Relaxed structures from a DFT study of Fe on Ir's site at the 1/2⟨110⟩ edge dislocation in Ir (Fm-3m)

They can include metastable forms and reference structures, such as a clean host or a free molecule. Learned potentials proposed many of the starting structures, and made any amorphous part.

The defect in the dipole's cell (FeIr743, net moment 3.1 μB), relaxed in PBEsol with the first 506 atoms held:
744
Lattice="42.242 0 0 0.0701 26.5451 2.3458 0 0 9.383" pbc="T T T"
Ir 2.668 1.22 0.73
Ir 16.853 1.278 0.72
Ir 5.489 1.352 0.706
Ir 8.315 1.439 0.677
Ir 11.181 1.449 0.669
Ir 14.026 1.4 0.69
Ir 28.224 7.383 0.734
Ir 30.926 7.353 0.733
Ir 33.63 7.372 0.733
Ir 36.332 7.435 0.734
Ir 25.526 7.457 0.736
Ir 39.026 7.532 0.736
Ir 22.84 7.565 0.741
Ir 41.702 7.654 0.747
Ir 39.303 0.955 0.769
Ir 42.103 1.085 0.75
Ir 20.177 7.7 0.76
Ir 2.107 7.796 0.775
Ir 17.555 7.863 0.803
Ir 4.707 7.96 0.83
Ir 7.276 8.044 0.896
Ir 9.841 8.022 0.949
Ir 12.414 8.031 0.931
Ir 14.977 8.009 0.867
Ir 6.8 3.602 1.431
Ir 9.733 3.622 1.377
Ir 12.665 3.618 1.392
Ir 37.836 3.08 1.538
Ir 21.181 3.238 1.515
Ir 40.616 3.198 1.523
Ir 1.162 3.329 1.503
Ir 18.383 3.382 1.49
Ir 3.962 3.468 1.474
Ir 15.565 3.534 1.456
Ir 26.924 9.634 1.507
Ir 29.598 9.582 1.502
Ir 32.273 9.576 1.502
Ir 34.949 9.616 1.505
Ir 24.257 9.728 1.515
Ir 37.622 9.698 1.511
Ir 40.283 9.813 1.522
Ir 0.686 9.95 1.541
Ir 21.604 9.854 1.529
Ir 40.096 16.521 1.542
Ir 35.063 2.984 1.55
Ir 18.97 10.005 1.554
Ir 3.313 10.1 1.57
Ir 5.931 10.223 1.606
Ir 13.737 10.248 1.623
Ir 16.351 10.158 1.589
Ir 8.541 10.271 1.633
Ir 11.137 10.272 1.638
Ir 0.492 16.664 1.564
Ir 3.149 16.787 1.577
Ir 16.514 16.827 1.579
Ir 5.818 16.881 1.584
Ir 8.494 16.936 1.588
Ir 11.169 16.945 1.59
Ir 13.844 16.908 1.586
Ir 8.284 5.759 2.011
Ir 11.192 5.761 1.983
Ir 14.15 5.728 2.069
Ir 17.116 5.632 2.23
Ir 5.264 5.703 2.182
Ir 30.916 5.138 2.314
Ir 25.435 5.249 2.306
Ir 28.178 5.171 2.312
Ir 33.652 5.159 2.313
Ir 36.393 5.227 2.308
Ir 39.138 5.327 2.3
Ir 22.684 5.359 2.296
Ir 41.892 5.447 2.288
Ir 19.923 5.49 2.277
Ir 2.424 5.579 2.26
Ir 36.253 11.873 2.282
Ir 38.904 11.98 2.296
Ir 41.544 12.115 2.315
Ir 20.355 12.164 2.323
Ir 1.937 12.261 2.339
Ir 38.68 18.671 2.3
Ir 41.312 18.822 2.337
Ir 40.864 25.39 2.347
Ir 1.424 25.523 2.329
Ir 4.221 25.648 2.309
Ir 18.241 25.573 2.321
Ir 7.017 25.749 2.291
Ir 15.44 25.696 2.301
Ir 9.823 25.798 2.282
Ir 12.638 25.779 2.285
Ir 17.726 12.317 2.352
Ir 4.569 12.395 2.368
Ir 15.094 12.433 2.383
Ir 7.204 12.476 2.398
Ir 9.835 12.503 2.415
Ir 12.462 12.49 2.409
Ir 1.739 18.95 2.353
Ir 4.428 19.056 2.357
Ir 7.128 19.131 2.358
Ir 15.235 19.091 2.356
Ir 9.832 19.166 2.358
Ir 12.534 19.152 2.358
Ir 38.052 25.254 2.368
Ir 6.901 1.404 3.036
Ir 12.611 1.437 3.022
Ir 9.741 1.451 3.015
Ir 37.904 0.892 3.124
Ir 40.702 1.019 3.105
Ir 1.263 1.153 3.086
Ir 18.266 1.205 3.077
Ir 4.078 1.289 3.065
Ir 15.44 1.345 3.052
Ir 26.874 7.415 3.08
Ir 29.575 7.362 3.079
Ir 32.278 7.357 3.079
Ir 34.981 7.399 3.079
Ir 24.181 7.507 3.083
Ir 37.68 7.48 3.08
Ir 21.505 7.63 3.094
Ir 40.367 7.59 3.086
Ir 0.788 7.722 3.104
Ir 18.86 7.777 3.123
Ir 3.413 7.877 3.145
Ir 37.529 14.145 3.074
Ir 40.161 14.284 3.102
Ir 0.554 14.429 3.126
Ir 19.109 14.479 3.132
Ir 3.196 14.561 3.144
Ir 16.465 14.604 3.149
Ir 0.226 21.094 3.146
Ir 2.979 21.211 3.135
Ir 5.723 21.307 3.128
Ir 13.938 21.339 3.125
Ir 16.682 21.254 3.132
Ir 8.463 21.368 3.123
Ir 11.2 21.38 3.123
Ir 16.264 7.949 3.179
Ir 5.994 8.019 3.209
Ir 13.695 8.034 3.247
Ir 5.849 14.661 3.157
Ir 8.505 14.715 3.168
Ir 11.159 14.723 3.171
Ir 13.813 14.687 3.163
Ir 39.701 20.963 3.17
Ir 8.557 8.041 3.273
Ir 11.129 8.018 3.297
Ir 8.262 3.624 3.741
Ir 11.193 3.619 3.722
Ir 19.783 3.308 3.849
Ir 2.56 3.398 3.836
Ir 5.374 3.54 3.803
Ir 16.979 3.456 3.82
Ir 14.134 3.597 3.773
Ir 28.261 9.602 3.85
Ir 30.936 9.573 3.847
Ir 33.611 9.59 3.849
Ir 36.449 3.028 3.89
Ir 39.225 3.137 3.877
Ir 42.009 3.262 3.859
Ir 25.59 9.676 3.856
Ir 36.286 9.652 3.853
Ir 22.928 9.787 3.867
Ir 38.954 9.752 3.861
Ir 20.285 9.927 3.886
Ir 41.608 9.879 3.876
Ir 2.001 10.024 3.9
Ir 17.659 10.085 3.916
Ir 4.623 10.17 3.934
Ir 38.783 16.446 3.872
Ir 41.413 16.594 3.9
Ir 1.818 16.728 3.917
Ir 4.482 16.838 3.927
Ir 17.845 16.773 3.92
Ir 7.156 16.914 3.933
Ir 9.832 16.946 3.935
Ir 12.507 16.933 3.934
Ir 15.18 16.873 3.929
Ir 40.962 23.214 3.93
Ir 1.507 23.342 3.911
Ir 4.286 23.459 3.897
Ir 7.058 23.548 3.886
Ir 15.374 23.501 3.892
Ir 9.83 23.593 3.882
Ir 12.601 23.575 3.884
Ir 15.043 10.213 3.953
Ir 7.238 10.257 3.968
Ir 9.84 10.274 3.984
Ir 12.435 10.265 3.979
Ir 9.744 5.763 4.33
Ir 6.777 5.737 4.43
Ir 12.648 5.752 4.35
Ir 15.676 5.691 4.517
Ir 24.061 5.301 4.647
Ir 37.765 5.274 4.65
Ir 21.305 5.423 4.634
Ir 40.514 5.385 4.641
Ir 1.031 5.513 4.623
Ir 3.833 5.646 4.58
Ir 18.526 5.561 4.604
Ir 34.925 11.836 4.621
Ir 37.58 11.921 4.634
Ir 5.619 25.703 4.646
Ir 14.04 25.745 4.637
Ir 8.418 25.781 4.63
Ir 11.232 25.798 4.628
Ir 29.547 5.148 4.66
Ir 32.284 5.142 4.66
Ir 26.807 5.205 4.655
Ir 35.022 5.188 4.657
Ir 40.225 12.045 4.651
Ir 0.62 12.187 4.672
Ir 19.04 12.241 4.683
Ir 3.253 12.332 4.699
Ir 5.886 12.443 4.729
Ir 16.41 12.382 4.713
Ir 13.778 12.468 4.744
Ir 39.99 18.75 4.668
Ir 0.401 18.888 4.692
Ir 3.081 19.006 4.701
Ir 16.582 19.046 4.701
Ir 5.777 19.098 4.703
Ir 13.885 19.127 4.703
Ir 8.48 19.154 4.704
Ir 11.183 19.165 4.704
Ir 39.46 25.323 4.703
Ir 42.266 25.457 4.684
Ir 2.823 25.587 4.665
Ir 16.84 25.638 4.656
Ir 8.52 12.495 4.755
Ir 11.148 12.501 4.761
Ir 42.103 1.085 5.442
Ir 2.668 1.22 5.422
Ir 16.853 1.279 5.411
Ir 5.489 1.353 5.398
Ir 8.315 1.439 5.369
Ir 11.181 1.449 5.36
Ir 14.027 1.4 5.381
Ir 28.224 7.383 5.425
Ir 30.926 7.353 5.424
Ir 33.63 7.372 5.425
Ir 36.332 7.435 5.425
Ir 25.526 7.457 5.427
Ir 39.026 7.532 5.428
Ir 22.84 7.565 5.433
Ir 41.702 7.653 5.439
Ir 38.845 14.211 5.434
Ir 39.303 0.955 5.46
Ir 20.177 7.7 5.451
Ir 2.107 7.796 5.467
Ir 17.555 7.863 5.494
Ir 4.706 7.96 5.521
Ir 41.478 14.357 5.46
Ir 1.874 14.498 5.481
Ir 17.789 14.546 5.487
Ir 4.521 14.617 5.497
Ir 7.177 14.694 5.509
Ir 9.832 14.725 5.517
Ir 12.485 14.711 5.514
Ir 15.139 14.652 5.502
Ir 41.089 21.03 5.501
Ir 1.604 21.155 5.486
Ir 4.352 21.263 5.477
Ir 7.094 21.343 5.471
Ir 15.309 21.3 5.474
Ir 9.832 21.38 5.468
Ir 12.568 21.366 5.469
Ir 7.276 8.044 5.588
Ir 9.841 8.022 5.641
Ir 12.414 8.031 5.622
Ir 14.977 8.009 5.559
Ir 15.564 3.534 6.148
Ir 6.8 3.602 6.122
Ir 9.733 3.622 6.068
Ir 12.665 3.618 6.084
Ir 35.063 2.984 6.241
Ir 37.836 3.08 6.229
Ir 21.181 3.238 6.207
Ir 40.616 3.198 6.214
Ir 1.162 3.329 6.194
Ir 18.384 3.381 6.181
Ir 3.962 3.468 6.166
Ir 26.924 9.634 6.198
Ir 29.598 9.582 6.194
Ir 32.273 9.576 6.193
Ir 34.949 9.616 6.197
Ir 24.257 9.728 6.206
Ir 37.622 9.698 6.203
Ir 40.283 9.813 6.213
Ir 0.686 9.95 6.232
Ir 21.604 9.854 6.221
Ir 18.97 10.005 6.245
Ir 40.096 16.521 6.234
Ir 2.897 23.403 6.249
Ir 16.763 23.449 6.244
Ir 5.673 23.508 6.236
Ir 13.988 23.544 6.232
Ir 8.444 23.577 6.229
Ir 11.215 23.592 6.228
Ir 3.313 10.1 6.262
Ir 5.931 10.223 6.298
Ir 13.737 10.248 6.314
Ir 16.351 10.158 6.28
Ir 8.541 10.271 6.324
Ir 11.137 10.272 6.33
Ir 0.492 16.664 6.256
Ir 3.149 16.787 6.269
Ir 16.514 16.827 6.271
Ir 5.818 16.881 6.276
Ir 8.494 16.936 6.28
Ir 11.169 16.945 6.281
Ir 13.844 16.908 6.277
Ir 39.565 23.145 6.288
Ir 0.115 23.28 6.266
Ir 8.284 5.759 6.702
Ir 11.192 5.761 6.675
Ir 14.15 5.728 6.76
Ir 17.116 5.632 6.922
Ir 5.264 5.703 6.873
Ir 30.916 5.138 7.006
Ir 25.435 5.249 6.998
Ir 28.178 5.17 7.004
Ir 33.652 5.159 7.005
Ir 36.393 5.227 7
Ir 39.138 5.327 6.992
Ir 22.684 5.359 6.987
Ir 41.892 5.447 6.98
Ir 19.923 5.49 6.968
Ir 2.424 5.579 6.952
Ir 36.253 11.873 6.973
Ir 38.904 11.98 6.988
Ir 41.544 12.115 7.006
Ir 20.355 12.164 7.015
Ir 1.936 12.261 7.031
Ir 17.726 12.317 7.043
Ir 38.68 18.671 6.992
Ir 41.312 18.822 7.029
Ir 1.739 18.95 7.044
Ir 4.428 19.056 7.048
Ir 7.128 19.131 7.049
Ir 15.235 19.091 7.048
Ir 9.832 19.166 7.05
Ir 12.534 19.152 7.049
Ir 40.864 25.39 7.039
Ir 1.424 25.523 7.02
Ir 4.221 25.648 7.001
Ir 18.241 25.573 7.013
Ir 7.017 25.749 6.983
Ir 15.441 25.696 6.992
Ir 9.823 25.798 6.973
Ir 12.638 25.779 6.977
Ir 4.569 12.395 7.059
Ir 15.094 12.433 7.075
Ir 7.204 12.476 7.089
Ir 9.835 12.503 7.106
Ir 12.462 12.49 7.101
Ir 38.052 25.254 7.06
Ir 15.44 1.345 7.743
Ir 6.901 1.405 7.728
Ir 12.611 1.437 7.714
Ir 9.741 1.451 7.706
Ir 37.904 0.892 7.816
Ir 40.702 1.019 7.797
Ir 1.264 1.153 7.778
Ir 18.266 1.205 7.769
Ir 4.078 1.289 7.756
Ir 26.874 7.415 7.772
Ir 29.575 7.362 7.77
Ir 32.278 7.357 7.77
Ir 34.981 7.399 7.771
Ir 24.181 7.507 7.775
Ir 37.68 7.48 7.772
Ir 21.505 7.63 7.786
Ir 40.367 7.59 7.777
Ir 0.788 7.722 7.796
Ir 18.86 7.777 7.815
Ir 3.413 7.877 7.837
Ir 37.529 14.145 7.766
Ir 40.161 14.284 7.794
Ir 0.554 14.429 7.817
Ir 19.109 14.479 7.824
Ir 3.196 14.561 7.835
Ir 16.465 14.604 7.841
Ir 5.849 14.661 7.849
Ir 0.226 21.094 7.838
Ir 2.979 21.211 7.827
Ir 5.723 21.307 7.819
Ir 13.938 21.339 7.817
Ir 16.682 21.254 7.824
Ir 8.463 21.368 7.815
Ir 11.2 21.38 7.814
Ir 16.264 7.949 7.87
Ir 5.994 8.019 7.9
Ir 13.695 8.034 7.938
Ir 8.505 14.715 7.86
Ir 11.159 14.723 7.863
Ir 13.813 14.687 7.855
Ir 39.701 20.963 7.862
Ir 8.558 8.041 7.964
Ir 11.129 8.018 7.988
Ir 8.262 3.625 8.433
Ir 11.194 3.619 8.413
Ir 19.783 3.308 8.541
Ir 2.56 3.398 8.527
Ir 5.374 3.54 8.494
Ir 16.979 3.456 8.511
Ir 14.134 3.597 8.465
Ir 28.261 9.602 8.542
Ir 30.935 9.573 8.539
Ir 33.611 9.59 8.54
Ir 25.59 9.676 8.547
Ir 36.286 9.652 8.545
Ir 36.449 3.028 8.582
Ir 39.225 3.137 8.568
Ir 42.009 3.262 8.551
Ir 22.928 9.787 8.558
Ir 38.954 9.752 8.553
Ir 20.285 9.927 8.577
Ir 41.608 9.879 8.567
Ir 2.001 10.024 8.591
Ir 17.659 10.085 8.608
Ir 4.623 10.17 8.625
Ir 15.043 10.213 8.644
Ir 38.783 16.446 8.564
Ir 41.413 16.594 8.592
Ir 1.818 16.728 8.609
Ir 4.482 16.838 8.619
Ir 17.845 16.773 8.612
Ir 7.156 16.914 8.624
Ir 9.832 16.946 8.627
Ir 12.507 16.933 8.625
Ir 15.18 16.873 8.62
Ir 40.962 23.214 8.622
Ir 1.507 23.342 8.603
Ir 4.286 23.459 8.588
Ir 7.058 23.548 8.577
Ir 15.374 23.501 8.583
Ir 9.83 23.593 8.574
Ir 12.601 23.575 8.575
Ir 7.238 10.257 8.659
Ir 9.84 10.274 8.675
Ir 12.435 10.265 8.671
Ir 9.744 5.764 9.022
Ir 12.648 5.752 9.041
Ir 6.776 5.737 9.122
Ir 15.676 5.691 9.209
Ir 26.807 5.205 9.347
Ir 35.022 5.188 9.348
Ir 24.061 5.301 9.339
Ir 37.765 5.274 9.342
Ir 21.305 5.423 9.326
Ir 40.515 5.385 9.332
Ir 1.031 5.513 9.315
Ir 3.833 5.646 9.271
Ir 18.526 5.561 9.295
Ir 34.925 11.836 9.313
Ir 37.58 11.921 9.326
Ir 40.225 12.045 9.342
Ir 16.84 25.638 9.348
Ir 5.619 25.703 9.337
Ir 14.04 25.745 9.329
Ir 8.418 25.781 9.322
Ir 11.232 25.798 9.319
Ir 29.547 5.148 9.351
Ir 32.284 5.142 9.352
Ir 0.62 12.187 9.363
Ir 19.04 12.241 9.374
Ir 3.253 12.332 9.39
Ir 5.886 12.443 9.421
Ir 16.41 12.382 9.404
Ir 8.52 12.495 9.446
Ir 13.777 12.468 9.436
Ir 39.99 18.75 9.36
Ir 0.401 18.888 9.384
Ir 3.081 19.006 9.393
Ir 16.582 19.046 9.392
Ir 5.777 19.098 9.395
Ir 13.885 19.127 9.395
Ir 8.48 19.154 9.395
Ir 11.183 19.165 9.395
Ir 39.46 25.323 9.395
Ir 42.266 25.457 9.375
Ir 2.823 25.587 9.356
Ir 11.148 12.501 9.452
Ir 38.845 14.211 10.126
Ir 41.478 14.357 10.152
Ir 1.874 14.498 10.172
Ir 17.789 14.546 10.179
Ir 4.521 14.617 10.188
Ir 7.177 14.694 10.201
Ir 9.832 14.725 10.209
Ir 12.485 14.711 10.206
Ir 15.139 14.652 10.194
Ir 41.089 21.03 10.192
Ir 1.604 21.155 10.178
Ir 4.352 21.263 10.168
Ir 7.094 21.343 10.162
Ir 15.309 21.3 10.166
Ir 9.832 21.38 10.16
Ir 12.568 21.366 10.161
Ir 2.897 23.403 10.941
Ir 16.763 23.449 10.936
Ir 5.673 23.508 10.928
Ir 13.988 23.544 10.924
Ir 8.444 23.577 10.92
Ir 11.215 23.592 10.92
Ir 39.565 23.145 10.979
Ir 0.115 23.28 10.957
Ir 19.675 1.132 0.742
Ir 30.896 0.716 0.808
Ir 33.71 0.748 0.805
Ir 28.087 0.756 0.803
Ir 36.507 0.835 0.788
Ir 25.29 0.858 0.782
Ir 22.485 0.99 0.763
Ir 26.748 3.001 1.548
Ir 23.97 3.107 1.533
Ir 27.051 16.298 1.479
Ir 29.653 16.256 1.457
Ir 32.249 16.251 1.455
Ir 34.855 16.273 1.475
Ir 24.435 16.411 1.515
Ir 37.472 16.373 1.509
Ir 21.812 16.566 1.546
Ir 29.521 2.936 1.555
Ir 32.291 2.929 1.555
Ir 19.172 16.71 1.567
Ir 30.952 18.512 2.137
Ir 28.379 18.527 2.178
Ir 33.526 18.473 2.175
Ir 36.092 18.517 2.241
Ir 28.289 11.825 2.272
Ir 30.942 11.796 2.265
Ir 33.596 11.812 2.27
Ir 25.636 11.9 2.284
Ir 22.99 12.017 2.301
Ir 25.824 18.553 2.253
Ir 23.235 18.718 2.305
Ir 20.597 18.867 2.339
Ir 21.05 25.433 2.341
Ir 17.925 18.993 2.352
Ir 26.698 25.146 2.392
Ir 29.519 25.069 2.417
Ir 32.402 25.069 2.421
Ir 35.231 25.133 2.395
Ir 23.869 25.285 2.364
Ir 29.634 14.029 3.026
Ir 32.261 14.021 3.023
Ir 27.004 14.078 3.047
Ir 34.893 14.054 3.044
Ir 26.689 0.801 3.139
Ir 35.111 0.787 3.144
Ir 23.892 0.916 3.116
Ir 21.08 1.062 3.099
Ir 24.371 14.179 3.079
Ir 21.742 14.33 3.109
Ir 19.434 21.14 3.142
Ir 29.49 0.728 3.153
Ir 32.298 0.718 3.152
Ir 36.872 20.837 3.235
Ir 24.996 20.859 3.222
Ir 22.186 21.005 3.162
Fe 28.017 20.765 3.391
Ir 33.912 20.765 3.398
Ir 30.976 20.763 3.462
Ir 25.744 16.341 3.841
Ir 28.355 16.283 3.808
Ir 30.949 16.253 3.798
Ir 33.549 16.254 3.807
Ir 36.163 16.313 3.837
Ir 30.906 2.924 3.901
Ir 33.674 2.947 3.898
Ir 25.36 3.05 3.887
Ir 28.135 2.96 3.899
Ir 22.58 3.167 3.87
Ir 23.126 16.489 3.877
Ir 20.495 16.641 3.903
Ir 20.943 23.259 3.924
Ir 18.155 23.391 3.906
Ir 26.605 22.926 3.985
Ir 29.448 22.869 4.038
Ir 35.34 22.943 3.997
Ir 23.744 23.107 3.95
Ir 38.166 23.076 3.957
Ir 32.445 22.89 4.056
Ir 29.669 18.525 4.483
Ir 32.243 18.492 4.493
Ir 29.615 11.804 4.612
Ir 32.269 11.798 4.612
Ir 26.962 11.855 4.623
Ir 24.311 11.953 4.638
Ir 27.103 18.507 4.553
Ir 34.808 18.479 4.553
Ir 24.533 18.623 4.623
Ir 37.381 18.587 4.618
Ir 21.671 12.088 4.657
Ir 21.92 18.796 4.671
Ir 19.263 18.932 4.693
Ir 25.276 25.212 4.717
Ir 36.644 25.19 4.726
Ir 22.455 25.361 4.697
Ir 19.644 25.505 4.677
Ir 28.108 25.097 4.752
Ir 30.97 25.063 4.765
Ir 33.822 25.093 4.758
Ir 19.676 1.132 5.434
Ir 28.32 14.045 5.378
Ir 30.947 14.019 5.367
Ir 33.576 14.031 5.377
Ir 25.687 14.118 5.408
Ir 36.211 14.091 5.405
Ir 23.056 14.252 5.44
Ir 30.9 0.721 5.503
Ir 33.709 0.747 5.496
Ir 28.088 0.753 5.496
Ir 36.507 0.835 5.48
Ir 25.287 0.858 5.476
Ir 22.487 0.988 5.454
Ir 20.426 14.406 5.467
Ir 23.599 20.932 5.527
Ir 38.3 20.896 5.537
Ir 20.81 21.075 5.497
Ir 18.057 21.2 5.482
Ir 26.566 20.813 5.653
Ir 35.409 20.793 5.661
Ir 29.484 20.763 5.788
Ir 32.405 20.755 5.797
Ir 32.249 16.247 6.145
Ir 29.654 16.258 6.145
Ir 29.52 2.936 6.246
Ir 32.292 2.931 6.247
Ir 26.748 3.001 6.239
Ir 23.97 3.107 6.225
Ir 27.051 16.29 6.17
Ir 34.855 16.273 6.166
Ir 24.435 16.407 6.205
Ir 37.472 16.373 6.2
Ir 21.812 16.566 6.238
Ir 19.172 16.71 6.259
Ir 25.161 23.022 6.3
Ir 36.763 23.006 6.319
Ir 22.346 23.186 6.282
Ir 19.547 23.327 6.261
Ir 28.032 22.912 6.372
Ir 30.948 22.893 6.394
Ir 33.895 22.897 6.377
Ir 30.955 18.508 6.825
Ir 25.823 18.547 6.931
Ir 28.386 18.487 6.866
Ir 33.526 18.475 6.865
Ir 36.093 18.518 6.933
Ir 28.288 11.825 6.963
Ir 30.942 11.796 6.957
Ir 33.596 11.811 6.962
Ir 25.635 11.899 6.976
Ir 22.989 12.017 6.992
Ir 23.235 18.716 6.997
Ir 20.597 18.867 7.03
Ir 17.925 18.993 7.044
Ir 21.049 25.433 7.032
Ir 26.691 25.147 7.078
Ir 29.536 25.075 7.109
Ir 32.395 25.066 7.112
Ir 35.232 25.133 7.087
Ir 23.872 25.282 7.054
Ir 29.634 14.029 7.716
Ir 32.261 14.021 7.715
Ir 27.004 14.078 7.737
Ir 34.893 14.054 7.736
Ir 29.49 0.73 7.846
Ir 32.306 0.725 7.848
Ir 26.688 0.803 7.831
Ir 35.109 0.786 7.834
Ir 23.889 0.921 7.811
Ir 21.082 1.061 7.79
Ir 24.371 14.179 7.771
Ir 21.742 14.33 7.8
Ir 19.434 21.14 7.834
Ir 36.882 20.835 7.924
Ir 24.992 20.858 7.893
Ir 22.195 21.006 7.857
Ir 28.049 20.778 8.107
Ir 33.878 20.767 8.104
Ir 30.972 20.757 8.151
Ir 25.743 16.343 8.533
Ir 28.355 16.268 8.503
Ir 30.951 16.253 8.49
Ir 33.55 16.253 8.498
Ir 36.163 16.313 8.528
Ir 30.906 2.925 8.592
Ir 28.134 2.963 8.59
Ir 33.678 2.951 8.591
Ir 25.36 3.051 8.578
Ir 22.577 3.171 8.562
Ir 23.125 16.488 8.569
Ir 20.495 16.642 8.596
Ir 23.748 23.112 8.645
Ir 38.167 23.076 8.649
Ir 20.944 23.259 8.616
Ir 18.154 23.391 8.597
Ir 26.567 22.945 8.676
Ir 35.341 22.938 8.686
Ir 29.505 22.898 8.754
Ir 32.416 22.899 8.751
Ir 27.104 18.497 9.246
Ir 29.667 18.509 9.187
Ir 32.244 18.491 9.185
Ir 34.808 18.479 9.244
Ir 29.615 11.806 9.304
Ir 32.268 11.8 9.304
Ir 26.962 11.857 9.314
Ir 24.311 11.954 9.33
Ir 21.671 12.089 9.348
Ir 24.534 18.624 9.317
Ir 37.381 18.588 9.31
Ir 21.921 18.795 9.363
Ir 19.264 18.934 9.385
Ir 28.105 25.101 9.436
Ir 33.82 25.091 9.446
Ir 25.285 25.211 9.413
Ir 36.642 25.189 9.417
Ir 22.455 25.361 9.388
Ir 19.645 25.504 9.368
Ir 30.963 25.07 9.466
Ir 28.319 14.045 10.072
Ir 30.946 14.026 10.06
Ir 33.576 14.031 10.069
Ir 25.687 14.122 10.101
Ir 36.211 14.092 10.096
Ir 23.056 14.253 10.132
Ir 20.426 14.406 10.158
Ir 23.612 20.935 10.219
Ir 38.298 20.897 10.231
Ir 20.811 21.075 10.186
Ir 18.055 21.2 10.174
Ir 26.485 20.802 10.339
Ir 35.413 20.793 10.343
Ir 29.513 20.761 10.515
Ir 32.398 20.756 10.487
Ir 25.171 23.028 11.015
Ir 36.761 23.007 11.012
Ir 22.346 23.184 10.973
Ir 19.548 23.327 10.952
Ir 28.011 22.889 11.059
Ir 30.951 22.897 11.119
Ir 33.897 22.897 11.064
